Relaxed crystal structures

RbNaSnO3 (C2/c), relaxed in r2SCAN+rVV10:
{"group": "C2/c", "cell": {"a": 5.915, "b": 11.457, "c": 5.71, "beta": 97.87}, "sites": [["Rb", "4e", 0, 0.2362, 0.25], ["Na", "4e", 0, 0.9221, 0.25], ["Sn", "4e", 0, 0.5576, 0.25], ["O", "4e", 0, 0.7259, 0.25], ["O", "8f", 0.2213, 0.4732, 0.4972]]}

SnWO4 (P213), relaxed in r2SCAN+rVV10:
{"group": "P2_13", "cell": {"a": 7.227}, "sites": [["Sn", "4a", 0.8456, 0.8456, 0.8456], ["W", "4a", 0.1624, 0.1624, 0.1624], ["O", "4a", 0.3034, 0.3034, 0.3034], ["O", "12b", 0.1296, 0.2801, 0.9482]]}

AlSnO(BO3) (Pnma), relaxed in r2SCAN+rVV10:
{"group": "Pnma", "cell": {"a": 7.488, "b": 5.607, "c": 7.65}, "sites": [["Sn", "4c", 0.0988, 0.25, 0.6106], ["Al", "4a", 0, 0, 0], ["B", "4c", 0.2651, 0.25, 0.2229], ["O", "4c", 0.0738, 0.25, 0.8717], ["O", "4c", 0.8786, 0.25, 0.1335], ["O", "8d", 0.2071, 0.0365, 0.1534]]}

AlSnO(BO3) (Pnma), relaxed in r2SCAN+rVV10:
{"group": "Pnma", "cell": {"a": 7.169, "b": 5.677, "c": 7.722}, "sites": [["Sn", "4c", 0.4105, 0.25, 0.8632], ["Al", "4a", 0, 0, 0], ["B", "4c", 0.2249, 0.25, 0.2655], ["O", "4c", 0.1012, 0.25, 0.8806], ["O", "4c", 0.842, 0.25, 0.0948], ["O", "8d", 0.1631, 0.0413, 0.1935]]}

Sn2SiO4 (Cmcm), relaxed in r2SCAN+rVV10:
{"group": "Cmcm", "cell": {"a": 5.357, "b": 7.935, "c": 11.185}, "sites": [["Sn", "8f", 0, 0.2666, 0.0964], ["Si", "4c", 0, 0.6243, 0.25], ["O", "8f", 0, 0.5188, 0.1268], ["O", "8g", 0.2513, 0.7441, 0.25]]}

SnTa2O6 (C2/c), relaxed in r2SCAN+rVV10:
{"group": "C2/c", "cell": {"a": 17.178, "b": 4.857, "c": 5.525, "beta": 91.02}, "sites": [["Sn", "4e", 0, 0.2328, 0.25], ["Ta", "8f", 0.3305, 0.2573, 0.3347], ["O", "8f", 0.4275, 0.4208, 0.4064], ["O", "8f", 0.3564, 0.0445, 0.066], ["O", "8f", 0.2188, 0.0649, 0.3505]]}

ScSnO(BO3) (Pnma), relaxed in r2SCAN+rVV10:
{"group": "Pnma", "cell": {"a": 8.053, "b": 6.047, "c": 7.747}, "sites": [["Sn", "4c", 0.1103, 0.25, 0.5879], ["Sc", "4a", 0, 0, 0], ["B", "4c", 0.2853, 0.25, 0.203], ["O", "4c", 0.0496, 0.25, 0.8382], ["O", "4c", 0.8866, 0.25, 0.1515], ["O", "8d", 0.2323, 0.0512, 0.1332]]}

GaSnO(BO3) (Pbcn), relaxed in r2SCAN+rVV10:
{"group": "Pbcn", "cell": {"a": 6.52, "b": 10.148, "c": 9.849}, "sites": [["Sn", "4c", 0, 0.8211, 0.25], ["Sn", "4c", 0, 0.4747, 0.25], ["Ga", "4a", 0, 0, 0], ["Ga", "4c", 0, 0.147, 0.25], ["B", "8d", 0.7911, 0.2631, 0.0024], ["O", "8d", 0.1999, 0.137, 0.0715], ["O", "8d", 0.8575, 0.0006, 0.1685], ["O", "8d", 0.8106, 0.1418, 0.9396], ["O", "8d", 0.8658, 0.2808, 0.1351]]}

GaSnO(BO3) (P1), relaxed in r2SCAN+rVV10:
{"group": "P1", "cell": {"a": 4.682, "b": 4.681, "c": 5.219, "alpha": 73.96, "beta": 106.83, "gamma": 115.5}, "sites": [["Sn", "1a", 0.537, 0.238, 0.633], ["Ga", "1a", 0.0268, -0.1233, 0.1331], ["B", "1a", 0.325, 0.5459, -0.0199], ["O", "1a", 0.2981, 0.2555, -0.0667], ["O", "1a", 0.603, 0.8206, -0.0558], ["O", "1a", 0.0808, 0.5389, 0.0707], ["O", "1a", 0.1176, -0.099, 0.4833]]}
